Relaxed point defects in In2SnCdN4 (Pmc21)

Each is one defect in a periodic cell, named by the atoms that it adds and removes. Nearby atoms may have rearranged, and its site needn't be the most stable one. Unless it was free, the lattice is the bulk crystal's, which may come from another functional.

N in place of one Cd atom (Cd15In32N65Sn16, charge +3), loosely relaxed in r2SCAN+rVV10:
128
Lattice="-7.1101 0 11.4686 -7.1101 0 -11.4686 -7.1101 -12.1359 0" pbc="T T T"
N -14.275 -11.233 -9.412
N -12.329 -8.104 -9.324
N -9.015 -2.043 -9.302
N -10.666 -5.009 -9.208
Cd -14.235 -9.119 -8.588
In -8.874 -6.015 -8.578
Cd -7.146 -3.087 -8.578
Sn -10.677 -3.04 -8.586
In -5.617 -0.189 -8.537
N -10.657 -9.285 -6.714
N -10.678 -3.09 -6.52
N -15.911 -12.105 -6.438
N -12.601 -12.13 -6.433
N -12.554 -6.05 -6.448
N -8.776 -6.051 -6.433
N -14.213 -9.004 -6.33
N -7.128 -2.944 -6.292
In -15.991 -10.069 -5.753
In -12.44 -10.079 -5.773
Cd -10.668 -7.091 -5.784
Sn -14.224 -7.028 -5.727
In -12.451 -4.011 -5.725
In -8.916 -4.021 -5.707
Cd -10.703 -0.976 -5.722
Sn -7.179 -0.98 -5.666
N -14.219 -6.946 -3.667
N -16.059 -10.096 -3.59
N -12.307 -10.111 -3.624
N -9.019 -10.116 -3.622
N -7.114 -6.971 -3.649
N -12.343 -4.019 -3.573
N -9.026 -4.044 -3.559
N -7.187 -0.876 -3.585
N -10.673 -7.149 -3.527
N -5.232 -4.063 -3.537
N -10.696 -1.061 -3.452
N -3.598 -1.07 -3.487
In -16.101 -12.085 -2.874
In -12.463 -12.122 -2.886
Cd -14.169 -9.067 -2.906
Sn -10.66 -9.107 -2.886
In -15.995 -6.067 -2.857
In -12.426 -6.054 -2.889
In -8.91 -6.081 -2.876
Sn -10.68 -3.037 -2.867
Cd -7.132 -3.047 -2.857
In -1.822 -0.001 -2.872
Sn -17.731 -9.23 -2.823
In -5.335 -6.097 -2.84
Sn -3.582 -3.035 -2.848
N -10.651 -9.065 -0.819
N -10.689 -2.968 -0.798
N -3.592 -2.974 -0.781
N -5.438 -6.161 -0.683
N -15.879 -6.078 -0.704
N -12.545 -6.073 -0.732
N -8.776 -6.119 -0.719
N -5.577 -0.054 -0.737
N -12.587 -0.038 -0.705
N -1.725 -0.034 -0.716
N -7.114 -9.233 -0.615
N -14.136 -9.125 -0.621
N -14.234 -3.116 -0.59
N -7.159 -3.111 -0.565
N -16.256 -11.608 -0.495
N -17.52 -9.543 -0.545
Cd -10.708 -11.177 -0.015
Sn -7.121 -11.217 -0.026
In -5.399 -8.191 0.041
In -12.355 -8.07 0.014
In -8.887 -8.149 0.002
Sn -14.193 -5.074 0.009
Cd -10.658 -5.103 0.005
Sn -7.123 -5.129 0.012
Cd -3.564 -5.093 0.007
In -5.358 -2.068 0.028
In -1.801 -2.064 0.005
In -12.457 -2.014 -0.014
Sn -14.167 -11.043 0.054
N -17.084 -10.689 0.13
In -15.827 -8.041 0.051
In -8.972 -2.138 0.066
N -17.335 -10.821 1.418
N -14.175 -11.195 2.085
N -14.188 -5.182 2.075
N -7.123 -5.199 2.073
N -10.692 -11.062 2.242
N -12.298 -8.086 2.163
N -9.004 -8.113 2.156
N -16.032 -8.047 2.162
N -12.314 -2.07 2.154
N -9.023 -2.044 2.174
N -5.229 -2.037 2.173
N -10.655 -5.001 2.259
Sn -17.725 -9.02 2.725
In -8.816 -0.03 2.773
Cd -14.16 -9.08 2.932
Sn -10.66 -9.103 2.888
In -12.413 -6.071 2.906
In -8.906 -6.093 2.891
In -5.331 -6.057 2.874
Sn -10.673 -3.056 2.918
Cd -7.106 -3.083 2.882
In -5.307 -0.018 2.895
In -1.852 -0.016 2.873
N -15.92 -12.103 4.913
N -12.586 -12.099 5.032
N -10.668 -9.156 4.959
N -10.681 -3.097 4.972
N -8.798 -6.053 5.051
N -12.542 -6.047 5.063
N -7.132 -2.956 5.142
N -14.208 -9.016 5.179
In -15.995 -10.096 5.7
Cd -10.672 -0.975 5.728
Sn -7.147 -0.971 5.71
In -12.429 -10.086 5.774
Cd -10.67 -7.063 5.819
Sn -14.218 -7.034 5.761
In -12.456 -4.015 5.779
In -8.904 -4.019 5.766
N -7.158 -0.879 7.767
N -12.307 -10.133 7.942
N -9.039 -4.046 7.915
N -10.656 -7.236 8.173
Cd -14.234 -9.108 8.569
Cd -7.136 -3.007 8.593
In -5.379 -0.023 8.657

N in place of one Cd atom (Cd15In32N65Sn16, charge -1), loosely relaxed in r2SCAN+rVV10:
128
Lattice="-7.1101 0 11.4686 -7.1101 0 -11.4686 -7.1101 -12.1359 0" pbc="T T T"
N -14.219 -11.624 -9.523
N -12.147 -8.019 -9.373
N -9.064 -2.039 -9.262
N -10.715 -5.015 -9.162
In -12.495 -6.119 -8.556
In -8.924 -6.076 -8.604
Cd -7.131 -3.02 -8.614
N -13.858 -9.331 -8.489
N -13.678 -9.519 -7.381
N -10.585 -9.137 -6.552
N -10.72 -3.082 -6.495
N -5.407 -0.042 -6.462
N -15.845 -11.959 -6.419
N -12.687 -6.122 -6.395
N -8.813 -6.029 -6.44
N -7.151 -2.901 -6.319
Cd -10.631 -0.931 -5.754
In -12.147 -10.252 -5.702
In -15.97 -9.899 -5.703
Sn -14.383 -7.179 -5.666
Cd -10.728 -7.017 -5.735
In -12.49 -4.066 -5.708
In -8.922 -3.993 -5.728
Sn -7.124 -0.926 -5.721
N -7.13 -6.937 -3.666
N -7.114 -0.859 -3.658
N -16.114 -10.066 -3.553
N -12.333 -10.071 -3.6
N -9.023 -10.081 -3.583
N -14.255 -6.894 -3.598
N -12.337 -4.007 -3.557
N -9.02 -4.016 -3.574
N -5.228 -4.003 -3.57
N -10.686 -7.102 -3.474
N -10.651 -1.044 -3.497
N -3.574 -1.04 -3.477
In -16.012 -12.099 -2.866
In -8.901 -12.116 -2.879
Sn -10.66 -9.063 -2.85
Cd -7.112 -9.068 -2.862
In -8.91 -6.045 -2.855
In -5.35 -6.038 -2.861
Sn -10.673 -3.009 -2.863
Cd -7.13 -2.999 -2.862
In -12.447 -12.115 -2.845
Cd -14.225 -9.033 -2.841
In -12.458 -6.034 -2.846
Sn -3.577 -3.005 -2.834
N -17.772 -9.041 -0.791
N -10.666 -9.043 -0.794
N -10.673 -2.98 -0.796
N -3.57 -2.976 -0.768
N -15.913 -6.084 -0.672
N -12.575 -6.093 -0.688
N -8.776 -6.121 -0.712
N -5.473 -6.104 -0.718
N -12.545 -0.046 -0.75
N -8.775 -0.033 -0.71
N -5.456 -0.03 -0.702
N -1.682 -0.041 -0.749
N -14.212 -9.193 -0.583
N -7.108 -9.221 -0.604
N -14.243 -3.116 -0.568
N -7.124 -3.13 -0.585
Cd -17.789 -11.165 -0.009
Sn -14.229 -11.169 0.013
Cd -10.658 -11.162 0.003
Sn -7.112 -11.206 -0.011
In -16 -8.123 0.016
In -12.43 -8.122 0.032
In -5.348 -8.14 0.027
Sn -14.238 -5.094 0.026
Cd -10.66 -5.111 0.009
Sn -7.128 -5.113 0.016
Cd -3.601 -5.106 0.048
In -12.45 -2.059 0.016
In -8.903 -2.064 0.012
In -5.348 -2.065 0.025
In -8.865 -8.153 0.071
In -1.799 -2.039 0.052
N -14.226 -11.263 2.073
N -14.242 -5.169 2.089
N -7.128 -5.178 2.079
N -16.051 -8.113 2.167
N -12.347 -8.109 2.178
N -9.085 -8.053 2.151
N -12.3 -2.091 2.162
N -9.011 -2.045 2.167
N -5.241 -2.034 2.176
N -17.769 -11.083 2.263
N -10.678 -11.062 2.261
N -10.665 -5.023 2.261
Sn -17.729 -9.101 2.837
In -12.424 -0.051 2.832
In -8.901 -12.109 2.877
Cd -14.198 -9.134 2.877
Sn -10.653 -9.084 2.869
In -12.446 -6.072 2.861
In -8.896 -6.106 2.897
Sn -10.656 -3.071 2.878
Cd -7.124 -3.065 2.877
Sn -3.597 -3.049 2.899
In -8.896 -0.021 2.871
In -5.323 -0.002 2.867
N -10.674 -9.114 4.94
N -10.67 -3.103 4.946
N -15.859 -12.093 5.027
N -12.544 -12.082 5.023
N -12.601 -5.99 5.018
N -8.809 -5.989 5.05
N -14.186 -8.98 5.154
N -7.118 -2.936 5.156
In -15.927 -10.06 5.744
In -12.415 -10.054 5.748
Sn -14.244 -7.004 5.741
Cd -10.708 -6.981 5.729
In -12.468 -3.968 5.744
Cd -10.608 -1.024 5.738
Sn -7.084 -0.961 5.74
In -8.894 -3.996 5.774
N -7.107 -0.862 7.798
N -12.317 -10.076 7.897
N -9.026 -3.991 7.927
N -10.685 -7.098 7.996
In -12.422 -12.111 8.587
Sn -10.671 -9.065 8.619
In -8.931 -6.019 8.644
Cd -7.122 -2.989 8.625

N in place of one Cd atom (Cd15In32N65Sn16, charge +2, atomic moments summing to 0.7 μB), loosely relaxed in r2SCAN+rVV10:
128
Lattice="-7.1101 0 11.4686 -7.1101 0 -11.4686 -7.1101 -12.1359 0" pbc="T T T"
N -14.257 -11.233 -9.428
N -12.308 -8.122 -9.324
N -9.013 -2.045 -9.304
N -10.662 -5.01 -9.207
In -5.457 -0.089 -8.665
Cd -14.225 -9.123 -8.595
In -12.436 -6.074 -8.613
In -8.866 -6.016 -8.579
Cd -7.122 -3.052 -8.581
Sn -10.675 -3.04 -8.588
N -10.649 -9.275 -6.705
N -12.576 -12.113 -6.507
N -12.557 -6.056 -6.461
N -10.676 -3.089 -6.522
N -15.901 -12.1 -6.443
N -8.771 -6.047 -6.432
N -14.216 -9.01 -6.325
N -7.12 -2.939 -6.296
In -12.433 -10.083 -5.784
Cd -10.668 -7.097 -5.797
In -15.992 -10.073 -5.727
Sn -14.223 -7.032 -5.727
In -12.453 -4.016 -5.738
In -8.91 -4.013 -5.714
Cd -10.685 -0.973 -5.723
Sn -7.145 -0.962 -5.71
N -14.221 -6.943 -3.666
N -16.073 -10.096 -3.56
N -12.304 -10.103 -3.628
N -9.018 -10.113 -3.618
N -7.118 -6.964 -3.648
N -12.346 -4.02 -3.584
N -9.025 -4.034 -3.566
N -7.181 -0.858 -3.613
N -10.673 -7.142 -3.534
N -5.24 -4.063 -3.536
N -10.693 -1.057 -3.459
N -3.602 -1.071 -3.492
In -12.463 -12.114 -2.884
Cd -14.169 -9.067 -2.898
Sn -10.658 -9.1 -2.887
Cd -7.128 -9.101 -2.892
In -12.428 -6.052 -2.886
In -8.913 -6.069 -2.88
Sn -10.685 -3.035 -2.874
Cd -7.135 -3.023 -2.856
In -1.826 -0.001 -2.877
In -16.097 -12.091 -2.84
Sn -17.749 -9.242 -2.777
In -16 -6.072 -2.848
In -5.34 -6.096 -2.824
Sn -3.588 -3.035 -2.85
In -12.492 -0.032 -2.814
N -10.645 -9.056 -0.819
N -10.696 -2.961 -0.807
N -3.603 -2.977 -0.782
N -5.45 -6.172 -0.667
N -15.883 -6.09 -0.694
N -12.544 -6.069 -0.729
N -8.784 -6.108 -0.722
N -12.591 -0.036 -0.703
N -5.566 -0.043 -0.733
N -1.735 -0.038 -0.721
N -7.12 -9.227 -0.616
N -14.133 -9.132 -0.617
N -14.25 -3.126 -0.6
N -7.191 -3.081 -0.559
N -16.272 -11.688 -0.464
N -17.521 -9.527 -0.496
Cd -10.717 -11.167 -0.007
Sn -7.133 -11.213 -0.038
In -5.363 -8.233 0.032
In -12.355 -8.072 0.017
In -8.88 -8.136 0.006
Sn -14.199 -5.083 0.015
Cd -10.656 -5.081 0.007
Sn -7.136 -5.111 0.012
Cd -3.57 -5.097 0.007
In -5.372 -2.061 0.025
In -1.812 -2.068 0.005
In -12.474 -2.025 -0.027
Sn -14.19 -11.054 0.054
In -15.845 -8.068 0.052
In -9.007 -2.035 0.052
N -17.148 -10.749 0.171
N -17.432 -10.893 1.518
N -14.17 -11.206 2.088
N -14.179 -5.169 2.082
N -7.122 -5.198 2.073
N -12.314 -2.065 2.138
N -10.672 -11.068 2.249
N -12.289 -8.091 2.168
N -8.998 -8.113 2.161
N -16.016 -8.044 2.171
N -9.024 -2.031 2.173
N -5.225 -2.038 2.171
N -10.651 -5.007 2.261
Sn -17.698 -9.047 2.722
In -8.837 -0.007 2.78
Cd -14.156 -9.091 2.926
Sn -10.651 -9.109 2.893
In -12.41 -6.075 2.909
In -8.903 -6.093 2.897
Sn -10.674 -3.054 2.9
Cd -7.116 -3.071 2.866
In -5.299 -0.017 2.896
In -1.812 -0.016 2.869
N -15.919 -12.104 4.925
N -12.581 -12.107 5.038
N -10.665 -9.165 4.965
N -10.684 -3.099 4.958
N -12.535 -6.053 5.07
N -8.804 -6.062 5.06
N -7.136 -2.961 5.135
N -14.202 -9.017 5.183
In -15.991 -10.094 5.704
Cd -10.681 -0.973 5.719
Sn -7.146 -0.976 5.709
In -12.427 -10.092 5.782
Cd -10.671 -7.082 5.84
Sn -14.217 -7.035 5.762
In -12.455 -4.016 5.776
In -8.911 -4.022 5.758
N -7.162 -0.888 7.768
N -12.316 -10.137 7.947
N -9.05 -4.053 7.909
N -10.664 -7.245 8.189
Cd -7.144 -3.018 8.587

N in place of one Sn atom (Cd16In32N65Sn15, charge +1), loosely relaxed in r2SCAN+rVV10:
128
Lattice="-7.1101 0 11.4686 -7.1101 0 -11.4686 -7.1101 -12.1359 0" pbc="T T T"
N -14.226 -11.717 -10.008
N -12.297 -8.121 -9.329
N -9.002 -2.099 -9.281
N -10.661 -5.009 -9.209
In -12.432 -6.079 -8.619
In -8.902 -6.095 -8.598
Sn -10.687 -3.055 -8.563
N -15.864 -12.078 -6.554
N -12.586 -12.077 -6.554
N -10.651 -9.161 -6.528
N -12.559 -6.025 -6.461
N -10.672 -3.05 -6.497
N -14.225 -9.004 -6.408
N -8.775 -6.014 -6.45
N -7.116 -2.931 -6.3
In -16.003 -10.059 -5.763
In -12.447 -10.058 -5.763
Sn -14.225 -7.023 -5.754
Sn -7.115 -0.941 -5.765
Cd -10.665 -7.03 -5.746
In -12.446 -4 -5.723
In -8.902 -3.995 -5.708
Cd -10.67 -0.918 -5.704
N -14.224 -6.943 -3.69
N -7.114 -6.887 -3.667
N -7.114 -0.825 -3.693
N -16.126 -10.073 -3.61
N -12.322 -10.072 -3.609
N -12.324 -4.021 -3.57
N -9.025 -3.97 -3.557
N -5.205 -3.968 -3.558
N -8.985 -10.075 -3.54
N -10.655 -7.108 -3.488
N -10.749 -0.979 -3.399
N -3.479 -0.978 -3.4
In -16.023 -12.086 -2.86
In -12.426 -12.085 -2.86
Cd -14.224 -9.072 -2.883
Sn -10.662 -9.076 -2.875
In -12.433 -6.058 -2.881
In -8.9 -6.016 -2.855
In -5.327 -6.014 -2.856
Sn -10.692 -2.983 -2.86
Cd -7.115 -2.968 -2.869
Sn -3.537 -2.982 -2.861
In -8.789 -12.055 -2.77
Cd -7.114 -9.006 -2.747
N -17.797 -9.066 -0.81
N -10.653 -9.065 -0.809
N -10.687 -2.935 -0.79
N -3.542 -2.934 -0.79
N -15.9 -6.126 -0.725
N -12.551 -6.126 -0.725
N -8.799 -6.053 -0.704
N -5.43 -6.051 -0.706
N -8.819 -0.006 -0.698
N -5.41 -0.005 -0.698
N -14.225 -9.199 -0.604
N -7.115 -9.189 -0.561
N -14.225 -3.195 -0.599
N -7.114 -3.095 -0.586
N -13.022 -0.061 -0.501
N -1.21 -0.064 -0.5
Sn -14.225 -11.167 0.008
Cd -17.871 -11.137 0.003
Cd -10.576 -11.138 0.002
In -16.021 -8.156 -0.003
In -12.429 -8.156 -0.003
In -8.831 -8.146 -0.041
In -5.398 -8.144 -0.044
Sn -14.225 -5.176 0.003
Cd -10.678 -5.091 -0.002
Sn -7.115 -5.089 -0.003
Cd -3.552 -5.089 -0.003
In -8.897 -2.046 0.018
In -5.333 -2.045 0.018
In -12.47 -2.183 0.065
In -1.76 -2.184 0.066
N -7.115 -11.98 0.151
N -14.225 -11.259 2.071
N -9.043 -8.12 2.141
N -14.224 -5.215 2.063
N -7.115 -5.19 2.065
N -17.779 -11.084 2.236
N -10.67 -11.085 2.235
N -16.116 -8.121 2.151
N -12.333 -8.122 2.152
N -12.337 -2.098 2.187
N -9.017 -2.042 2.171
N -5.213 -2.042 2.171
N -10.678 -5.008 2.259
Cd -7.114 -8.968 2.768
In -8.908 -6.078 2.85
In -12.415 -0.047 2.761
In -1.814 -0.048 2.761
Sn -17.765 -9.114 2.876
Cd -14.225 -9.126 2.879
Sn -10.685 -9.115 2.876
In -12.437 -6.095 2.87
Cd -14.225 -3.12 2.916
Sn -10.653 -3.054 2.906
Cd -7.115 -3.063 2.873
In -8.894 -0.017 2.879
In -5.336 -0.016 2.879
N -10.689 -9.162 4.941
N -15.882 -12.087 5.031
N -12.569 -12.087 5.031
N -12.564 -6.013 5.018
N -8.78 -6.025 5.008
N -10.669 -3.05 4.972
N -14.225 -8.987 5.153
N -7.116 -2.93 5.156
Cd -10.676 -7.03 5.723
In -8.896 -4.002 5.746
In -15.989 -10.064 5.773
In -12.462 -10.064 5.772
Sn -14.224 -7.008 5.75
In -12.439 -3.993 5.76
Sn -7.116 -0.956 5.752
Cd -10.672 -0.918 5.764
N -7.115 -0.898 7.824
N -12.354 -10.076 7.928
N -9.017 -4.022 7.899
N -10.683 -7.109 7.981
Sn -10.676 -9.077 8.592
In -8.906 -6.059 8.587
Cd -7.115 -3.036 8.591
In -12.55 -12.055 8.697

N in place of one Sn atom (Cd16In32N65Sn15, charge +2, atomic moments summing to 0.7 μB), loosely relaxed in r2SCAN+rVV10:
128
Lattice="-7.1101 0 11.4686 -7.1101 0 -11.4686 -7.1101 -12.1359 0" pbc="T T T"
N -14.224 -11.662 -10.018
N -12.302 -8.132 -9.305
N -8.999 -2.088 -9.29
N -10.663 -5.01 -9.212
In -12.429 -6.071 -8.602
In -8.901 -6.091 -8.599
Sn -10.683 -3.052 -8.566
N -15.862 -12.077 -6.555
N -12.587 -12.078 -6.555
N -10.655 -9.162 -6.519
N -12.558 -6.03 -6.452
N -10.668 -3.055 -6.501
N -14.225 -9.003 -6.366
N -8.778 -6.016 -6.45
N -7.115 -2.933 -6.305
In -16.006 -10.068 -5.752
In -12.445 -10.068 -5.752
Sn -7.115 -0.945 -5.767
Sn -14.225 -7.017 -5.733
Cd -10.663 -7.031 -5.74
In -12.442 -4.001 -5.723
In -8.9 -3.995 -5.712
Cd -10.664 -0.925 -5.711
N -14.223 -6.946 -3.673
N -7.114 -6.887 -3.671
N -7.114 -0.834 -3.697
N -16.127 -10.082 -3.601
N -12.324 -10.082 -3.602
N -12.32 -4.026 -3.571
N -9.022 -3.977 -3.559
N -5.207 -3.977 -3.559
N -8.996 -10.091 -3.54
N -10.655 -7.116 -3.48
N -10.739 -0.989 -3.406
N -3.487 -0.989 -3.407
In -16.017 -12.097 -2.861
In -12.431 -12.097 -2.862
Cd -14.224 -9.079 -2.885
Sn -10.67 -9.083 -2.878
Cd -7.116 -9.018 -2.893
In -12.432 -6.059 -2.876
In -8.905 -6.017 -2.865
In -5.323 -6.016 -2.865
Sn -10.689 -2.99 -2.863
Cd -7.114 -2.972 -2.873
Sn -3.539 -2.99 -2.864
N -17.779 -9.085 -0.806
N -10.674 -9.084 -0.807
N -10.688 -2.937 -0.792
N -3.541 -2.936 -0.793
N -7.117 -8.878 -0.69
N -15.899 -6.127 -0.719
N -12.552 -6.126 -0.72
N -8.797 -6.065 -0.708
N -5.433 -6.065 -0.709
N -8.81 -0.023 -0.701
N -5.42 -0.022 -0.702
N -14.225 -9.212 -0.607
N -14.225 -3.18 -0.604
N -7.114 -3.113 -0.589
N -13.019 -0.027 -0.512
N -1.21 -0.025 -0.511
Cd -17.84 -11.16 0.01
Sn -14.225 -11.178 0.012
Cd -10.61 -11.158 0.01
In -16.001 -8.157 0.003
In -12.451 -8.156 0.003
In -8.954 -8.1 0.011
In -5.279 -8.101 0.01
Sn -14.225 -5.164 0.003
Cd -10.687 -5.082 -0.001
Sn -7.115 -5.096 0.005
Cd -3.543 -5.08 -0.002
In -8.893 -2.059 0.019
In -5.335 -2.057 0.019
N -7.114 -11.939 0.14
In -12.468 -2.171 0.059
In -1.76 -2.169 0.058
N -14.225 -11.261 2.074
N -14.225 -5.21 2.062
N -7.115 -5.205 2.068
N -17.775 -11.087 2.24
N -10.674 -11.088 2.239
N -16.118 -8.121 2.155
N -12.332 -8.121 2.155
N -9.038 -8.132 2.164
N -12.339 -2.089 2.179
N -9.014 -2.05 2.169
N -5.214 -2.05 2.17
N -10.677 -5.01 2.257
Cd -7.115 -8.941 2.849
In -12.417 -0.041 2.763
In -1.811 -0.041 2.762
Sn -17.753 -9.125 2.889
Cd -14.225 -9.131 2.886
Sn -10.696 -9.125 2.889
In -12.439 -6.092 2.869
In -8.911 -6.07 2.867
Cd -14.224 -3.114 2.912
Sn -10.657 -3.052 2.903
Cd -7.114 -3.07 2.875
In -8.891 -0.027 2.88
In -5.338 -0.026 2.881
N -10.686 -9.162 4.949
N -15.883 -12.095 5.032
N -12.567 -12.096 5.033
N -12.562 -6.016 5.019
N -8.781 -6.031 5.017
N -10.672 -3.055 4.967
N -14.226 -8.994 5.167
N -7.115 -2.94 5.155
Sn -14.225 -7.007 5.739
Cd -10.678 -7.031 5.729
In -8.899 -4.002 5.746
Sn -7.116 -0.965 5.746
In -15.995 -10.075 5.766
In -12.457 -10.075 5.766
In -12.441 -3.994 5.757
Cd -10.677 -0.925 5.757
N -7.114 -0.908 7.817
N -12.345 -10.092 7.929
N -9.019 -4.028 7.898
N -10.682 -7.117 7.989
Sn -10.672 -9.084 8.591
In -8.905 -6.061 8.593
Cd -7.115 -3.047 8.583
In -15.908 -12.08 8.677
In -12.54 -12.08 8.676

N in place of one In atom (Cd16In31N65Sn16, charge +2), loosely relaxed in r2SCAN+rVV10:
128
Lattice="-7.1101 0 11.4686 -7.1101 0 -11.4686 -7.1101 -12.1359 0" pbc="T T T"
N -12.295 -8.113 -9.297
N -9.037 -2.051 -9.291
N -10.672 -5.009 -9.224
N -13.857 -11.688 -9.106
Cd -14.179 -9.066 -8.622
In -8.903 -6.075 -8.597
Cd -7.231 -3.132 -8.572
N -5.866 -0.368 -8.455
In -8.952 -0.066 -8.54
N -5.607 -0.12 -7.112
N -10.649 -9.176 -6.574
N -12.578 -6.028 -6.454
N -10.692 -3.096 -6.517
N -15.92 -12.112 -6.426
N -14.249 -9.028 -6.369
N -8.786 -6.04 -6.436
N -7.147 -3.001 -6.341
In -12.444 -10.09 -5.929
Cd -10.692 -7.056 -5.765
Sn -7.181 -1.034 -5.805
In -16.027 -10.066 -5.724
Sn -14.237 -7.032 -5.75
In -12.473 -4.005 -5.704
In -8.956 -4.04 -5.679
Cd -10.722 -0.994 -5.707
N -7.055 -0.861 -3.767
N -12.311 -10.137 -3.747
N -14.227 -6.954 -3.689
N -16.116 -10.088 -3.587
N -8.982 -10.081 -3.552
N -7.122 -6.957 -3.631
N -5.223 -4.01 -3.554
N -10.679 -7.121 -3.505
N -12.337 -4.01 -3.546
N -9.03 -4.01 -3.522
N -10.642 -1.056 -3.462
N -3.53 -1.023 -3.524
In -15.973 -12.115 -2.897
In -12.413 -12.108 -2.884
Cd -14.189 -9.099 -2.928
Sn -10.683 -9.099 -2.929
In -12.444 -6.057 -2.878
In -5.326 -6.051 -2.856
Cd -7.118 -2.994 -2.862
Sn -3.554 -3.001 -2.881
In -8.866 -12.101 -2.828
Cd -7.104 -9.083 -2.789
In -8.918 -6.063 -2.847
Sn -10.693 -3.009 -2.804
N -10.675 -9.063 -0.85
N -17.748 -9.027 -0.806
N -3.557 -2.962 -0.813
N -8.71 -0.049 -0.758
N -15.864 -6.076 -0.72
N -12.544 -6.094 -0.72
N -8.788 -6.12 -0.688
N -5.457 -6.108 -0.704
N -10.702 -2.943 -0.71
N -12.464 -0.017 -0.738
N -5.417 -0.031 -0.742
N -14.193 -9.194 -0.645
N -7.124 -3.126 -0.585
N -1.586 -0.036 -0.625
N -14.189 -3.095 -0.51
N -7.085 -9.268 -0.42
Sn -14.188 -11.162 -0.012
Cd -10.641 -11.164 -0.021
Cd -17.691 -11.148 0.027
In -8.907 -8.161 0.002
In -15.967 -8.119 -0.014
In -12.428 -8.127 -0.014
In -5.286 -8.128 0.023
Sn -14.199 -5.101 0.002
Cd -10.671 -5.086 0.023
Sn -7.119 -5.109 0.007
Cd -3.552 -5.097 -0.018
In -5.336 -2.059 -0.002
In -1.799 -2.079 0.024
In -8.887 -2.042 0.026
Sn -6.977 -11.26 0.077
In -12.455 -1.974 0.052
N -14.171 -11.24 2.05
N -16.08 -8.067 2.136
N -12.295 -8.084 2.144
N -14.207 -5.168 2.069
N -7.128 -5.168 2.072
N -17.739 -11.068 2.207
N -10.612 -11.066 2.244
N -8.996 -8.1 2.166
N -9.057 -1.983 2.18
N -5.229 -2.032 2.156
N -10.745 -4.862 2.289
N -12.512 -1.5 2.416
Sn -17.721 -9.154 2.806
In -16.018 -12.06 2.851
Cd -14.209 -9.108 2.851
Sn -10.661 -9.096 2.882
In -12.442 -6.071 2.891
In -5.334 -6.077 2.861
In -8.935 -6.024 2.852
Sn -3.603 -3.059 2.886
Cd -7.138 -3.039 2.869
In -5.311 -0.004 2.871
Sn -10.689 -2.899 2.978
N -10.681 -9.159 4.941
N -15.885 -12.082 5.017
N -12.572 -12.088 5.028
N -12.579 -6.042 5.039
N -8.793 -6.024 5.006
N -10.706 -3.056 5.012
N -14.227 -8.999 5.133
N -7.131 -2.928 5.144
Cd -10.677 -7.036 5.736
Sn -7.127 -0.953 5.749
Cd -10.664 -0.92 5.679
In -15.991 -10.063 5.754
In -12.46 -10.058 5.754
Sn -14.239 -7.04 5.765
In -12.466 -4.035 5.776
In -8.894 -4.004 5.76
N -7.096 -0.867 7.821
N -12.328 -10.063 7.912
N -8.997 -4.006 7.909
N -10.664 -7.106 7.985
In -12.409 -12.099 8.577
Sn -10.653 -9.074 8.607
In -8.892 -6.048 8.597
Cd -7.11 -2.989 8.643
